Relaxed crystal structures

LiCu5Nb2S8 (I-4m2), relaxed in r2SCAN:
{"group": "I-4m2", "cell": {"a": 7.756, "c": 11.373}, "sites": [["Li", "2a", 0, 0, 0], ["Cu", "2b", 0, 0, 0.5], ["Cu", "8h", 0.2469, 0.7469, 0.25], ["Nb", "4e", 0, 0, 0.2564], ["S", "8i", 0.2418, 0, 0.1396], ["S", "8i", 0.2441, 0, 0.6275]]}

CsCu2NbO4 (I4/mcm), relaxed in r2SCAN:
{"group": "I4/mcm", "cell": {"a": 7.862, "c": 11.257}, "sites": [["Cs", "4a", 0, 0, 0.25], ["Nb", "4b", 0, 0.5, 0.25], ["Cu", "8h", 0.1267, 0.6267, 0], ["O", "16l", 0.1399, 0.6399, 0.1595]]}

Cu15TaNb4S20 (P-4), relaxed in r2SCAN:
{"group": "P-4", "cell": {"a": 12.26, "c": 5.483}, "sites": [["Ta", "1a", 0, 0, 0], ["Nb", "4h", 0.4002, 0.8, 0], ["Cu", "1b", 0, 0, 0.5], ["Cu", "4h", 0.4002, 0.8, 0.5], ["Cu", "4h", 0.2005, 0.8998, 0.0001], ["Cu", "4h", 0.6001, 0.6999, 0.0001], ["Cu", "2g", 0, 0.5, -0.0001], ["S", "4h", 0.1456, 0.0486, 0.2426], ["S", "4h", 0.5461, 0.8487, 0.2432], ["S", "4h", 0.2543, 0.7514, 0.2432], ["S", "4h", 0.4488, 0.6541, 0.7568], ["S", "4h", 0.3515, 0.9459, 0.7568]]}

LiCu2NbS4 (P31), relaxed in r2SCAN:
{"group": "P3_1", "cell": {"a": 7.935, "c": 9.775}, "sites": [["Nb", "3a", 0.3535, -0.0009, 0], ["Li", "3a", 0.1946, 0.2007, 0.1597], ["Cu", "3a", 0.6873, 0.1927, 0.1553], ["Cu", "3a", 0.1826, 0.69, 0.1799], ["S", "3a", 0.361, 0.0211, 0.2346], ["S", "3a", 0.6668, 0.154, 0.9143], ["S", "3a", 0.1931, 0.1458, 0.9104], ["S", "3a", 0.1968, 0.6752, 0.9409]]}

Cu15TaNb4S20 (R3m), relaxed in r2SCAN:
{"group": "R3m", "cell": {"a": 7.753, "c": 47.489}, "sites": [["Ta", "3a", 0, 0, 0], ["Nb", "3a", 0, 0, 0.2], ["Nb", "3a", 0, 0, 0.4001], ["Nb", "3a", 0, 0, 0.6], ["Nb", "3a", 0, 0, 0.8], ["Cu", "9b", 0.167, 0.833, 0.0334], ["Cu", "9b", 0.1667, 0.8333, 0.2333], ["Cu", "9b", 0.1667, 0.8333, 0.4334], ["Cu", "9b", 0.1664, 0.8336, 0.6332], ["Cu", "9b", 0.1667, 0.8333, 0.8333], ["S", "3a", 0, 0, 0.0485], ["S", "3a", 0, 0, 0.2486], ["S", "3a", 0, 0, 0.4487], ["S", "3a", 0, 0, 0.6486], ["S", "3a", 0, 0, 0.8487], ["S", "9b", 0.1618, 0.8382, 0.9838], ["S", "9b", 0.1621, 0.8379, 0.1838], ["S", "9b", 0.1621, 0.8379, 0.3838], ["S", "9b", 0.1622, 0.8378, 0.5838], ["S", "9b", 0.1621, 0.8379, 0.7838]]}

Cu15TaNb4S20 (P-42m), relaxed in r2SCAN:
{"group": "P-42m", "cell": {"a": 5.482, "c": 27.41}, "sites": [["Ta", "1a", 0, 0, 0], ["Nb", "2g", 0, 0, 0.2001], ["Nb", "2g", 0, 0, 0.4], ["Cu", "2g", 0, 0, 0.1003], ["Cu", "2g", 0, 0, 0.3001], ["Cu", "1c", 0, 0, 0.5], ["Cu", "2e", 0.5, 0, 0], ["Cu", "4m", 0, 0.5, 0.2001], ["Cu", "4m", 0, 0.5, 0.4], ["S", "4n", 0.2427, 0.2427, 0.0486], ["S", "4n", 0.2432, 0.2432, 0.2487], ["S", "4n", 0.2432, 0.2432, 0.4487], ["S", "4n", 0.2432, 0.2432, 0.6486], ["S", "4n", 0.2432, 0.2432, 0.8485]]}

Cu15TaNb4S20 (P-42m), relaxed in r2SCAN:
{"group": "P-42m", "cell": {"a": 5.48, "c": 26.952}, "sites": [["Ta", "1d", 0.5, 0.5, 0], ["Nb", "2g", 0, 0, 0.1949], ["Nb", "2g", 0, 0, 0.3982], ["Cu", "2g", 0, 0, 0.0934], ["Cu", "2g", 0, 0, 0.2965], ["Cu", "1c", 0, 0, 0.5], ["Cu", "2e", 0.5, 0, 0], ["Cu", "4m", 0, 0.5, 0.1949], ["Cu", "4m", 0, 0.5, 0.3981], ["S", "4n", 0.2538, 0.2538, 0.0477], ["S", "4n", 0.2432, 0.2432, 0.2444], ["S", "4n", 0.2432, 0.2432, 0.4477], ["S", "4n", 0.2432, 0.2432, 0.6513], ["S", "4n", 0.2437, 0.2437, 0.8545]]}
